Crystal record: Cs3KPd2H4 (Amm2)

This crystal was modelled from Cs2PdH2 (I4/mmm; itself a constructed crystal) by replacing 25% of the Cs by Rb in an ordered pattern, then replacing Rb by K.

We optimised the atoms and lattice with plane-wave PBEsol in VASP, keeping the symmetry. We then ran the hybrid HSE06 (Quantum ESPRESSO) and LDA+SOC (GPAW) on the result. For comparison we relaxed it with the machine-learned potential PET-MAD-S 1.6+D3(BJ).

Computing times, on virtual CPUs of a shared Intel Xeon server
Method | k-points | One run
PBEsol (VASP) | 4×4×4 | not given
LDA+SOC (GPAW) | 4×4×4 | 4.1 min on 2 CPUs
r2SCAN (GPAW) | 4×4×4 | 10 min on 6 CPUs
HSE06 (Quantum ESPRESSO) | 2×2×2 | not given
HSE12 (VASP) | 2×2×2 | not given
PET-MAD-S 1.6+D3(BJ) | n/a | under 1 s on 1 CPU
One run is the wall time to compute the 10-atom cell from scratch, at fixed geometry with those k-points, plus any analysis of its bands, orbitals and charges, which differs between methods.

The HSE06 k-mesh misses a band edge, which was reached by a step of 0.17 eV along the PBEsol bands.

The crystal is orthorhombic (Amm2). Its primitive cell in POSCAR format:
Cs3KPd2H4
1.0
4.3413 4.3413 0
4.3341 -4.3341 0
-2.1707 -2.1707 -6.5021
H Pd K Cs
4 2 1 3
Direct
0.8643 0 0.7286
0.378 0.5 0.756
0.6361 0.5 0.2723
0.1239 0 0.2478
0.9954 0 0.9907
0.5075 0.5 0.0149
0.6269 0 0.2538
0.1434 0.5 0.2869
0.8644 0.5 0.7288
0.3601 0 0.7202

At 0 K, PBEsol finds no imaginary vibration at the zone centre.

Band gap (eV): PBEsol gives 1.01, HSE06 gives 1.72, LDA+SOC gives 0.89
Formation energy (eV/atom): PBEsol gives −0.232, PET-MAD-S 1.6+D3(BJ) gives −0.269
Volume per atom (Å³): PBEsol gives 24.47, PET-MAD-S 1.6+D3(BJ) gives 24.32
Bulk modulus (GPa): PBEsol gives 15, PET-MAD-S 1.6+D3(BJ) gives 16
Harmonic-mean electron mass (m_e): PBEsol gives 0.374
Shear modulus (GPa): PBEsol gives 5, PET-MAD-S 1.6+D3(BJ) gives 7

In PBEsol the gap is nearly direct; the valence edge is mainly Pd d.